Relaxed structures from a DFT study of gaseous SeOF3; name: trifluorooxoselenium

They can include metastable forms and fragments. An ion may have rearranged or come apart. Learned potentials proposed many of the starting structures.

The neutral form of SeOF3 (3 F, 1 O and 1 Se atoms, doublet), relaxed in ωB97X-D3(BJ):
5
pbc="F F F"
Se 0.069 0.122 -0.229
O 0.783 -1.219 -0.648
F 1.327 1.151 0.509
F -0.612 -0.115 1.31
F -1.567 0.062 -0.942

The cation of SeOF3 (3 F, 1 O and 1 Se atoms, charge +1, singlet), relaxed in ωB97X-D3(BJ):
5
pbc="F F F"
Se 0.075 -0.118 -0.057
O 0.843 -1.329 -0.639
F 0.868 1.311 0.058
F -0.505 -0.242 1.471
F -1.281 0.377 -0.834

The anion of SeOF3 (3 F, 1 O and 1 Se atoms, charge -1, singlet), relaxed in ωB97X-D3(BJ):
5
pbc="F F F"
Se 0.101 0.197 -0.357
O 0.647 -1.301 -0.331
F 1.599 0.955 0.534
F -0.727 0.391 1.192
F -1.62 -0.242 -1.036
